Relaxed structures: P63mc BeO(10-10) on P4/n SrBr2(100)

7 cells of BeO(10-10) on 1 of SrBr2(100), with [2-423] along [001]; the film is strained by +4.0% and −3.9% in the plane and +0.4% along its normal. The learned potential PET-MAD placed the film on the substrate, for up to three pairs of terminations. DFT then relaxed up to 6 Å on each side of the interface, with the rest of the substrate held and the rest of the film rigid, and the same atoms of each slab alone.

The interface (98 Be, 40 Br, 98 O and 20 Sr atoms), relaxed in r2SCAN+rVV10:
256
Lattice="7.0854 0 0 0 11.5981 0 0 0 53.76" pbc="T T F"
Br 3.372 5.701 6.861
Br 0.862 10.399 7.773
Sr 5.083 4.109 8.726
Sr 2.038 7.848 8.654
Br 0.535 2.468 9.119
Br 4.653 9.037 9.403
Br 7.038 5.952 10.026
Sr 6.344 11.437 10.149
Br 3.467 5.766 10.536
Br 4.283 2.246 11.081
Br 0.874 9.146 11.375
Sr 1.607 3.85 11.912
Sr 5.325 7.611 12.165
Br 0.724 1.019 12.664
Br 4.51 10.604 12.769
Br 2.64 6.888 13.629
Br 6.33 4.777 13.663
Sr 1.761 9.879 14.196
Sr 5.324 1.881 14.357
Br 2.64 3.352 14.987
Br 6.33 8.212 15.054
Br 0 0 16.076
Br 3.543 0 16.076
Sr 1.004 5.799 16.076
Br 6.33 3.386 17.098
Br 2.64 8.246 17.166
Sr 5.324 9.717 17.795
Sr 1.761 1.719 17.957
Br 2.64 4.71 18.523
Br 6.33 6.821 18.49
Br 4.446 1.089 19.428
Br 0.756 10.576 19.462
Sr 5.324 4.08 19.995
Sr 1.761 7.68 20.157
Br 4.446 9.151 20.786
Br 0.756 2.413 20.853
Sr 6.082 0 21.875
Br 0 5.799 21.875
Br 3.543 5.799 21.875
Br 0.756 9.185 22.897
Br 4.446 2.447 22.965
Sr 1.761 3.919 23.594
Sr 5.324 7.518 23.756
Br 0.756 1.022 24.289
Br 4.446 10.509 24.322
Br 6.487 4.661 25.547
Br 2.78 7.058 25.548
Sr 1.676 9.979 25.699
Sr 5.246 1.655 25.903
Br 2.861 3.383 26.452
Br 6.406 8.277 26.632
Br 0.274 0.258 27.632
Br 3.729 10.921 27.671
Sr 0.987 6.015 27.96
Br 5.566 6.414 29.805
Br 1.495 8.865 29.808
Sr 5.544 9.436 29.777
Sr 2.242 0.952 29.892
Br 1.88 3.858 29.893
Br 5.34 0.901 30.13
O 1.447 0.116 32.141
O 4.497 8.431 32.113
O 6.497 10.05 32.131
O 3.388 1.774 32.204
O 5.45 3.427 32.237
O 2.453 6.738 32.207
Be 5.513 7.231 32.245
Be 4.529 0.707 32.287
Be 1.435 3.994 32.259
O 0.389 5.099 32.268
Be 0.495 8.93 32.3
Be 6.469 2.34 32.426
Be 3.461 5.634 32.404
Be 2.462 10.607 32.48
Be 3.097 8.005 32.828
Be 2.04 1.411 32.932
O 0.877 2.614 32.898
Be 4.051 3.062 32.855
O 2.899 4.278 32.932
Be 6.093 4.706 32.867
O 4.924 5.945 32.939
Be 1.049 6.356 32.852
O 6.965 7.607 32.877
Be 5.115 9.657 32.889
O 3.945 10.918 32.884
Be 0.018 11.331 32.854
O 5.961 0.963 33
O 1.916 9.254 32.957
O 2.407 0.96 34.498
Be 5.569 1.409 34.546
O 4.426 2.618 34.507
Be 0.505 3.078 34.524
O 6.457 4.278 34.52
Be 2.526 4.72 34.516
O 1.407 5.95 34.51
Be 4.569 6.377 34.518
O 3.443 7.611 34.482
Be 6.595 8.018 34.492
O 5.459 9.26 34.474
Be 1.527 9.675 34.541
O 0.397 10.907 34.472
Be 3.566 11.356 34.535
O 4.943 0.134 35.297
Be 1.026 0.562 35.274
O 6.97 1.798 35.296
Be 3.058 2.227 35.273
O 1.901 3.451 35.286
Be 5.079 3.876 35.267
O 3.925 5.116 35.288
Be 0.028 5.532 35.264
O 5.957 6.777 35.281
Be 2.06 7.187 35.261
O 0.89 8.426 35.286
Be 4.08 8.842 35.264
O 2.924 10.089 35.283
Be 6.103 10.502 35.265
O 1.401 0.144 36.82
Be 4.572 0.567 36.836
O 3.425 1.801 36.82
Be 6.597 2.223 36.836
O 5.45 3.458 36.82
Be 1.536 3.88 36.836
O 0.389 5.115 36.82
Be 3.56 5.537 36.836
O 2.413 6.772 36.82
Be 5.585 7.194 36.836
O 4.438 8.428 36.82
Be 0.523 8.851 36.836
O 6.462 10.085 36.82
Be 2.548 10.508 36.836
O 5.957 0.973 37.63
Be 2.042 1.395 37.614
O 0.895 2.629 37.63
Be 4.066 3.052 37.614
O 2.92 4.286 37.63
Be 6.09 4.708 37.614
O 4.944 5.943 37.63
Be 1.029 6.365 37.614
O 6.969 7.6 37.63
Be 3.054 8.022 37.614
O 1.908 9.257 37.63
Be 5.078 9.679 37.614
O 3.932 10.914 37.63
Be 0.017 11.336 37.614
O 2.413 0.973 39.157
Be 5.585 1.395 39.172
O 4.438 2.63 39.157
Be 0.523 3.052 39.172
O 6.462 4.286 39.157
Be 2.548 4.709 39.172
O 1.401 5.943 39.157
Be 4.572 6.366 39.172
O 3.425 7.6 39.157
Be 6.597 8.022 39.172
O 5.45 9.257 39.157
Be 1.536 9.679 39.172
O 0.389 10.914 39.157
Be 3.56 11.336 39.172
O 4.944 0.144 39.967
Be 1.029 0.566 39.951
O 6.969 1.801 39.967
Be 3.054 2.223 39.951
O 1.908 3.458 39.967
Be 5.078 3.88 39.951
O 3.932 5.115 39.967
Be 0.017 5.537 39.951
O 5.957 6.772 39.967
Be 2.042 7.194 39.951
O 0.895 8.428 39.967
Be 4.066 8.851 39.951
O 2.92 10.085 39.967
Be 6.09 10.508 39.951
O 1.401 0.144 41.493
Be 4.572 0.567 41.509
O 3.425 1.801 41.493
Be 6.597 2.223 41.509
O 5.45 3.458 41.493
Be 1.536 3.88 41.509
O 0.389 5.115 41.493
Be 3.56 5.537 41.509
O 2.413 6.772 41.493
Be 5.585 7.194 41.509
O 4.438 8.428 41.493
Be 0.523 8.851 41.509
O 6.462 10.085 41.493
Be 2.548 10.508 41.509
O 5.957 0.973 42.304
Be 2.042 1.395 42.288
O 0.895 2.629 42.304
Be 4.066 3.052 42.288
O 2.92 4.286 42.304
Be 6.09 4.708 42.288
O 4.944 5.943 42.304
Be 1.029 6.365 42.288
O 6.969 7.6 42.304
Be 3.054 8.022 42.288
O 1.908 9.257 42.304
Be 5.078 9.679 42.288
O 3.932 10.914 42.304
Be 0.017 11.336 42.288
O 2.415 0.966 43.833
O 4.439 2.623 43.833
O 6.463 4.28 43.833
O 1.402 5.937 43.833
O 3.427 7.594 43.833
O 5.451 9.251 43.833
O 0.39 10.907 43.833
Be 5.596 1.387 43.854
Be 0.535 3.044 43.854
Be 2.56 4.701 43.854
Be 4.584 6.358 43.854
Be 6.609 8.014 43.854
Be 1.548 9.671 43.854
Be 3.572 11.328 43.854
O 4.952 0.137 44.623
Be 1.019 0.578 44.577
O 6.977 1.794 44.623
Be 3.043 2.235 44.577
O 1.916 3.451 44.623
Be 5.067 3.892 44.577
O 3.94 5.108 44.623
Be 0.006 5.549 44.577
O 5.965 6.765 44.623
Be 2.031 7.206 44.577
O 0.903 8.421 44.623
Be 4.055 8.863 44.577
O 2.928 10.078 44.623
Be 6.08 10.52 44.577
O 1.397 0.131 46.199
O 3.422 1.788 46.199
O 5.446 3.445 46.199
O 0.385 5.102 46.199
O 2.409 6.759 46.199
O 4.434 8.415 46.199
O 6.458 10.072 46.199
Be 4.59 0.559 46.272
Be 6.615 2.216 46.272
Be 1.554 3.873 46.272
Be 3.578 5.53 46.272
Be 5.603 7.187 46.272
Be 0.542 8.844 46.272
Be 2.566 10.501 46.272
Be 1.937 1.513 46.683
Be 3.962 3.17 46.683
Be 5.986 4.827 46.683
Be 0.925 6.484 46.683
Be 2.95 8.141 46.683
Be 4.974 9.797 46.683
Be 6.998 11.454 46.683
O 5.983 0.943 46.917
O 0.922 2.599 46.917
O 2.947 4.256 46.917
O 4.971 5.913 46.917
O 6.996 7.57 46.917
O 1.935 9.227 46.917
O 3.959 10.884 46.917

The slab of P4/n SrBr2(100) alone (40 Br and 20 Sr atoms), relaxed in r2SCAN+rVV10:
60
Lattice="7.0854 0 0 0 11.5981 0 0 0 38.4" pbc="T T F"
Br 3.372 5.701 7.087
Br 0.862 10.399 7.999
Sr 2.038 7.848 8.88
Sr 5.083 4.109 8.952
Br 0.535 2.468 9.345
Br 4.653 9.037 9.629
Br 7.038 5.952 10.252
Sr 6.344 11.437 10.375
Br 3.467 5.766 10.762
Br 4.283 2.246 11.307
Br 0.874 9.146 11.601
Sr 1.607 3.85 12.138
Sr 5.325 7.611 12.392
Br 0.724 1.019 12.89
Br 4.51 10.604 12.995
Br 6.33 4.777 13.889
Br 2.64 6.888 13.855
Sr 1.761 9.879 14.422
Sr 5.324 1.881 14.584
Br 2.64 3.352 15.213
Br 6.33 8.212 15.28
Br 0 0 16.302
Br 3.543 0 16.302
Sr 1.004 5.799 16.302
Br 6.33 3.386 17.324
Br 2.64 8.246 17.392
Sr 5.324 9.717 18.021
Sr 1.761 1.719 18.183
Br 2.64 4.71 18.75
Br 6.33 6.821 18.716
Br 4.446 1.089 19.654
Br 0.756 10.576 19.688
Sr 5.324 4.08 20.221
Sr 1.761 7.68 20.383
Br 4.446 9.151 21.012
Br 0.756 2.413 21.079
Sr 6.082 0 22.102
Br 0 5.799 22.102
Br 3.543 5.799 22.102
Br 0.756 9.185 23.123
Br 4.446 2.447 23.191
Sr 1.761 3.919 23.82
Sr 5.324 7.518 23.982
Br 0.756 1.022 24.515
Br 4.446 10.509 24.549
Br 2.563 6.795 25.395
Br 6.351 4.774 25.503
Sr 1.761 9.784 26.019
Sr 5.484 1.94 26.273
Br 6.202 8.254 26.795
Br 2.801 3.552 27.095
Br 3.624 0.025 27.646
Sr 0.721 5.953 28.003
Br 0.065 11.431 28.16
Br 2.445 8.335 28.761
Br 6.55 3.312 29.038
Sr 2.018 1.698 29.467
Sr 5.049 9.553 29.53
Br 6.246 6.991 30.39
Br 3.73 0.095 31.306
